Relaxed structures: P42/mnm MgF2(110) on Fm-3m CdF2(110)

3 cells of MgF2(110) on 3 of CdF2(110), with [1-10] along [1-1-2]; the film is strained by +2.6% and +1.6% in the plane and −0.7% along its normal. The learned potential PET-MAD placed the film on the substrate, for up to three pairs of terminations. DFT then relaxed up to 6 Å on each side of the interface, with the rest of the substrate held and the rest of the film rigid, and the same atoms of each slab alone.

The interface (30 Cd, 132 F and 36 Mg atoms), relaxed in r2SCAN+rVV10:
198
Lattice="3.8031 5.3784 0 -7.6063 5.3784 0 0 0 51.2" pbc="T T F"
F 0.003 1.417 6.87
F -3.805 3.964 6.864
F -0.002 3.964 6.864
F -3.8 6.795 6.87
F 0.003 6.795 6.87
F -3.805 9.342 6.864
Cd -1.9 2.69 7.061
Cd 1.903 2.69 7.061
Cd -1.9 8.069 7.061
Cd -3.804 5.378 8.711
Cd -0.001 5.378 8.711
Cd 3.802 5.378 8.711
F -5.707 4.059 8.846
F -1.903 4.059 8.846
F 1.9 4.059 8.846
F -5.705 6.697 8.843
F -1.901 6.697 8.843
F 1.902 6.697 8.843
F -0.001 1.342 10.692
Cd -1.903 2.689 10.727
Cd 1.901 2.689 10.727
F -3.805 4.034 10.691
F -0.002 4.034 10.691
F -3.804 6.721 10.692
F -0.001 6.721 10.692
Cd -1.903 8.067 10.727
F -3.805 9.412 10.691
Cd 0 0 12.593
F -1.902 1.345 12.593
F -5.705 4.034 12.593
F -1.902 4.034 12.593
F 1.902 4.034 12.593
Cd -3.803 5.378 12.593
Cd 0 5.378 12.593
F -5.705 6.723 12.593
F -1.902 6.723 12.593
F 0 1.345 14.494
Cd -1.902 2.689 14.494
Cd 1.902 2.689 14.494
F -3.803 4.034 14.494
F 0 4.034 14.494
F -3.803 6.723 14.494
F 0 6.723 14.494
Cd -1.902 8.068 14.494
F -3.803 9.412 14.494
Cd 0 0 16.396
F -1.902 1.345 16.396
F -5.705 4.034 16.396
F -1.902 4.034 16.396
F 1.902 4.034 16.396
Cd -3.803 5.378 16.396
Cd 0 5.378 16.396
F -5.705 6.723 16.396
F -1.902 6.723 16.396
F 0 1.345 18.297
Cd -1.902 2.689 18.297
Cd 1.902 2.689 18.297
F -3.803 4.034 18.297
F 0 4.034 18.297
F -3.803 6.723 18.297
F 0 6.723 18.297
Cd -1.902 8.068 18.297
F -3.803 9.412 18.297
F -1.96 6.737 20.139
F -1.834 4.016 20.172
F 1.921 4.027 20.16
Cd -3.775 5.346 20.206
Cd -0.013 5.371 20.213
Cd 3.778 5.378 20.228
F -5.672 6.691 20.18
F -1.99 9.445 20.207
F 1.894 6.701 20.269
F -3.745 3.886 21.93
Cd -1.868 2.627 22.091
F 0.137 3.896 22.052
F -0.43 6.626 22.137
Cd -5.657 7.937 22.062
Cd -1.98 8.174 22.071
F -3.715 6.65 22.207
F -4.044 9.338 22.207
F 0.27 1.225 22.251
F 1.815 6.129 23.252
F -5.706 4.542 23.429
F -1.889 3.954 23.809
Cd -0.122 5.284 23.879
Cd 3.616 5.201 24.114
Cd -3.731 5.301 24.114
F -4.347 7.398 24.811
F 1.363 4.115 24.912
F -1.785 6.288 24.889
F -0.911 1.409 25.636
F -3.724 3.43 25.574
F -6.237 5.164 25.763
Mg -2.305 2.467 26.682
F -1.108 4.085 26.698
F 0.359 6.166 26.65
Mg 0.934 4.199 26.84
F -3.69 5.764 26.832
Mg -1.67 6.045 26.846
Mg -4.26 7.722 26.767
Mg -4.925 4.16 26.946
F 2.945 4.34 26.943
F -2.271 7.947 26.939
F 1.364 2.268 27
Mg 0.216 0.668 27.089
F -3.562 3.253 28.11
F -1.149 1.583 28.154
F -6.083 5.112 28.237
F 0.84 4.249 28.813
F -1.657 5.982 28.808
F -4.233 7.739 28.814
Mg -1.08 1.522 30.118
F 0.938 1.679 30.099
Mg -3.584 3.293 30.094
Mg 2.117 3.299 30.075
F -1.578 3.473 30.128
F 3.265 4.943 30.09
Mg -0.42 5.096 30.12
F -4.094 5.241 30.12
F 0.722 6.728 30.144
Mg -2.956 6.884 30.089
F -1.797 8.513 30.107
Mg -6.117 5.096 30.153
F 0.844 4.194 31.378
F -1.692 5.987 31.378
F -4.227 7.779 31.378
F -1.059 1.506 32.073
F -3.594 3.299 32.073
F -6.13 5.091 32.073
Mg 0.21 0.609 33.336
F 1.361 2.244 33.337
Mg -2.326 2.402 33.336
F -1.174 4.037 33.337
Mg -4.861 4.195 33.336
Mg 0.843 4.196 33.335
F 2.86 4.354 33.336
F -3.71 5.829 33.337
Mg -1.693 5.988 33.335
F 0.324 6.147 33.336
Mg -4.228 7.781 33.335
F -2.211 7.94 33.336
F -1.058 1.505 34.598
F -3.593 3.297 34.598
F -6.129 5.09 34.598
F 0.843 4.195 35.293
F -1.692 5.988 35.293
F -4.228 7.781 35.293
Mg -1.059 1.506 36.555
F 0.958 1.665 36.555
Mg -3.594 3.299 36.555
Mg 2.111 3.298 36.555
F -1.577 3.458 36.555
F 3.263 4.933 36.556
Mg -6.13 5.092 36.555
Mg -0.424 5.091 36.555
F -4.113 5.25 36.555
F 0.727 6.726 36.556
Mg -2.96 6.884 36.555
F -1.808 8.519 36.556
F 0.844 4.194 37.817
F -1.692 5.987 37.817
F -4.227 7.779 37.817
F -1.059 1.506 38.512
F -3.594 3.299 38.512
F -6.13 5.091 38.512
Mg 0.209 0.608 39.746
Mg -2.326 2.401 39.746
Mg -4.862 4.194 39.746
F 1.358 2.234 39.787
F -1.177 4.027 39.787
Mg 0.842 4.194 39.82
F 2.862 4.36 39.791
F -3.713 5.82 39.787
Mg -1.694 5.987 39.82
F 0.326 6.153 39.791
Mg -4.229 7.779 39.82
F -2.209 7.945 39.791
F -1.056 1.506 41.027
F -3.592 3.299 41.027
F -6.127 5.092 41.027
F 0.843 4.192 41.782
F -1.692 5.985 41.782
F -4.228 7.778 41.782
Mg -1.061 1.505 42.935
Mg -3.596 3.297 42.935
Mg -6.131 5.09 42.935
F 0.919 1.614 43.139
F -1.616 3.407 43.139
F 3.299 4.981 43.133
F -4.152 5.2 43.139
F 0.764 6.774 43.133
F -1.772 8.566 43.133
Mg 2.111 3.295 43.179
Mg -0.424 5.088 43.179
Mg -2.959 6.881 43.179
F 0.846 4.193 44.303
F -1.689 5.986 44.303
F -4.224 7.779 44.303

The strained slab of P42/mnm MgF2(110) alone (72 F and 36 Mg atoms), relaxed in r2SCAN+rVV10:
108
Lattice="3.8031 5.3784 0 -7.6063 5.3784 0 0 0 32" pbc="T T F"
F -1.065 1.497 6.648
F -3.6 3.29 6.648
F -6.136 5.083 6.647
Mg 0.203 0.601 7.755
F 1.393 2.283 7.818
Mg -2.333 2.393 7.755
F -1.143 4.076 7.818
Mg -4.868 4.186 7.755
F 2.816 4.296 7.816
F -3.678 5.869 7.818
F 0.281 6.089 7.816
F -2.254 7.882 7.816
Mg 0.837 4.186 8.006
Mg -1.698 5.979 8.006
Mg -4.234 7.772 8.006
F -1.066 1.496 9.167
F -3.602 3.289 9.167
F -6.137 5.081 9.167
F 0.838 4.188 9.918
F -1.698 5.981 9.918
F -4.233 7.774 9.918
Mg -1.065 1.498 11.126
Mg -3.601 3.291 11.126
Mg -6.136 5.084 11.126
F 0.954 1.664 11.163
Mg 2.105 3.291 11.198
F -1.581 3.457 11.163
F 3.254 4.917 11.163
Mg -0.431 5.083 11.198
F -4.117 5.25 11.164
F 0.719 6.71 11.164
Mg -2.966 6.876 11.198
F -1.817 8.503 11.163
F 0.837 4.187 12.433
F -1.699 5.98 12.433
F -4.234 7.772 12.433
F -1.065 1.499 13.128
F -3.601 3.292 13.128
F -6.136 5.084 13.128
Mg 0.203 0.602 14.39
F 1.354 2.237 14.392
Mg -2.333 2.395 14.39
F -1.181 4.029 14.392
Mg -4.868 4.188 14.39
Mg 0.836 4.189 14.39
F 2.853 4.347 14.391
F -3.716 5.822 14.392
Mg -1.7 5.981 14.39
F 0.317 6.14 14.391
Mg -4.235 7.774 14.39
F -2.218 7.933 14.391
F -1.065 1.498 15.652
F -3.6 3.291 15.652
F -6.136 5.083 15.652
F 0.836 4.188 16.348
F -1.699 5.981 16.348
F -4.235 7.774 16.348
Mg -1.066 1.499 17.61
F 0.951 1.658 17.61
Mg -3.601 3.292 17.61
Mg 2.104 3.291 17.61
F -1.584 3.451 17.61
F 3.256 4.926 17.611
Mg -6.137 5.085 17.61
Mg -0.431 5.084 17.61
F -4.12 5.243 17.61
F 0.72 6.719 17.611
Mg -2.967 6.877 17.61
F -1.815 8.512 17.611
F 0.837 4.187 18.872
F -1.699 5.98 18.872
F -4.234 7.772 18.872
F -1.065 1.499 19.567
F -3.601 3.292 19.567
F -6.136 5.084 19.567
Mg 0.202 0.601 20.801
F 1.351 2.227 20.841
Mg -2.333 2.394 20.801
F -1.184 4.02 20.841
Mg -4.869 4.187 20.801
F 2.855 4.353 20.845
F -3.72 5.813 20.841
F 0.319 6.146 20.845
F -2.216 7.938 20.845
Mg 0.835 4.187 20.875
Mg -1.701 5.979 20.875
Mg -4.236 7.772 20.875
F -1.063 1.499 22.082
F -3.599 3.292 22.082
F -6.134 5.085 22.082
F 0.836 4.185 22.837
F -1.699 5.978 22.837
F -4.235 7.771 22.837
Mg -1.067 1.498 23.99
Mg -3.603 3.29 23.99
Mg -6.138 5.083 23.99
F 0.912 1.607 24.194
Mg 2.104 3.288 24.234
F -1.623 3.4 24.194
F 3.292 4.974 24.188
Mg -0.431 5.081 24.234
F -4.159 5.193 24.194
F 0.757 6.767 24.188
Mg -2.966 6.874 24.234
F -1.778 8.559 24.188
F 0.84 4.186 25.358
F -1.696 5.979 25.358
F -4.231 7.772 25.358
